Relaxed surfaces of PaPb3 (Pm-3m)

Miller indices refer to the conventional cell with roughly a = 4.8 Å. A slab's termination, or an adsorbate's site, needn't be the most stable one. Unless it was free, the lattice is the bulk crystal's, which may come from another functional.

A (111) slab (6 Pa and 18 Pb atoms), relaxed in r2SCAN:
24
Lattice="6.7791 0 0 3.3895 5.8708 0 0 0 29.3377" pbc="T T F"
Pb 5.119 2.956 7.598
Pb 8.439 2.956 7.598
Pb 6.779 5.83 7.598
Pa 0 0 8.027
Pb 1.732 1 10.473
Pb 5.047 1 10.473
Pb 3.39 3.871 10.473
Pa 6.779 3.914 10.676
Pa 3.39 1.957 13.231
Pb 6.779 1.941 13.309
Pb 5.07 4.901 13.309
Pb 8.488 4.901 13.309
Pb 3.39 0.016 16.029
Pb 1.709 2.927 16.029
Pb 5.07 2.927 16.029
Pa 0 0 16.106
Pa 6.779 3.914 18.662
Pb 1.657 0.957 18.865
Pb 5.122 0.957 18.865
Pb 3.39 3.957 18.865
Pa 3.39 1.957 21.311
Pb 6.779 1.998 21.74
Pb 5.119 4.872 21.74
Pb 8.439 4.872 21.74

A (100) slab (3 Pa and 9 Pb atoms), relaxed in r2SCAN with the first 4 atoms held:
12
Lattice="4.7935 0 0 0 4.7935 0 0 0 27.4838" pbc="T T F"
Pb 2.397 0 12.544
Pb 0 2.397 12.544
Pa 0 0 14.94
Pb 2.397 2.397 14.94
Pb 2.397 0 7.608
Pb 0 2.397 7.608
Pb 2.397 2.397 9.937
Pa 0 0 10.275
Pb 2.397 0 17.315
Pb 0 2.397 17.315
Pa 0 0 19.401
Pb 2.397 2.397 20.006

A (221) slab (14 Pa and 42 Pb atoms), relaxed in r2SCAN:
56
Lattice="6.7791 0 0 0 20.3372 0 0 0 26.6849" pbc="T T F"
Pb 1.8 1.62 7.7
Pb 4.979 1.62 7.7
Pb 3.39 9.039 8.437
Pb 0 19.212 8.358
Pa 3.39 19.143 8.94
Pa 0 8.875 8.982
Pb 1.772 6.194 9.18
Pb 5.007 6.194 9.18
Pb 1.639 16.373 9.235
Pb 5.14 16.373 9.235
Pb 0 3.395 9.878
Pb 3.39 13.568 9.888
Pa 3.39 3.431 10.274
Pa 0 13.678 10.392
Pb 1.747 10.827 10.805
Pb 5.032 10.827 10.805
Pb 1.648 0.607 10.904
Pb 5.131 0.607 10.904
Pb 0 7.862 11.82
Pb 3.39 18.017 11.802
Pa 3.39 8.017 11.898
Pa 0 18.146 11.889
Pb 1.685 5.084 12.463
Pb 5.095 5.084 12.463
Pb 1.732 15.239 12.489
Pb 5.047 15.239 12.489
Pa 0 2.26 13.342
Pb 3.39 2.26 13.342
Pb 0 12.428 13.342
Pa 3.39 12.428 13.342
Pb 1.732 9.618 14.196
Pb 5.047 9.618 14.196
Pb 1.685 19.773 14.222
Pb 5.095 19.773 14.222
Pa 0 6.71 14.796
Pa 3.39 16.84 14.786
Pb 3.39 6.84 14.883
Pb 0 16.994 14.865
Pb 1.648 3.912 15.781
Pb 5.131 3.912 15.781
Pb 1.747 14.029 15.88
Pb 5.032 14.029 15.88
Pa 0 11.179 16.293
Pa 3.39 1.089 16.411
Pb 0 1.124 16.807
Pb 3.39 11.288 16.797
Pb 1.639 8.484 17.449
Pb 5.14 8.484 17.449
Pb 1.772 18.663 17.504
Pb 5.007 18.663 17.504
Pa 3.39 5.714 17.745
Pa 0 15.981 17.703
Pb 3.39 15.818 18.248
Pb 0 5.644 18.327
Pb 1.8 2.899 18.985
Pb 4.979 2.899 18.985

A (211) slab (14 Pa and 42 Pb atoms), relaxed in r2SCAN:
56
Lattice="6.7791 0 0 0 16.6052 0 0 0 29.1986" pbc="T T F"
Pb 1.725 0.159 7.721
Pb 5.054 0.159 7.721
Pb 3.39 2.748 8.618
Pb 3.39 10.878 8.712
Pa 0 2.837 9.117
Pa 0 11.238 9.184
Pb 1.69 5.631 9.52
Pb 5.089 5.631 9.52
Pb 1.744 13.895 9.453
Pb 5.035 13.895 9.453
Pb 0 8.266 10.451
Pb 0 16.554 10.597
Pa 3.39 16.469 10.844
Pa 3.39 8.245 10.86
Pb 1.749 2.764 11.693
Pb 5.03 2.764 11.693
Pb 1.748 11.079 11.718
Pb 5.031 11.079 11.718
Pb 3.39 5.5 12.535
Pb 3.39 13.802 12.616
Pa 0 5.507 12.69
Pa 0 13.851 12.671
Pb 1.673 8.281 13.628
Pb 5.106 8.281 13.628
Pb 1.69 16.596 13.657
Pb 5.089 16.596 13.657
Pb 0 2.768 14.599
Pa 3.39 2.768 14.599
Pb 0 11.07 14.599
Pa 3.39 11.07 14.599
Pb 1.69 5.544 15.541
Pb 5.089 5.544 15.541
Pb 1.673 13.859 15.571
Pb 5.106 13.859 15.571
Pa 0 0.028 16.509
Pa 0 8.29 16.528
Pb 3.39 8.338 16.583
Pb 3.39 0.035 16.663
Pb 1.749 2.771 17.506
Pb 5.03 2.771 17.506
Pb 1.748 11.061 17.481
Pb 5.031 11.061 17.481
Pa 3.39 13.895 18.338
Pa 3.39 5.672 18.355
Pb 0 5.586 18.602
Pb 0 13.875 18.748
Pb 1.744 8.245 19.746
Pb 5.035 8.245 19.746
Pb 1.69 16.51 19.679
Pb 5.089 16.51 19.679
Pa 0 10.902 20.015
Pa 0 2.699 20.081
Pb 3.39 11.262 20.487
Pb 3.39 2.787 20.581
Pb 1.725 5.376 21.478
Pb 5.054 5.376 21.478
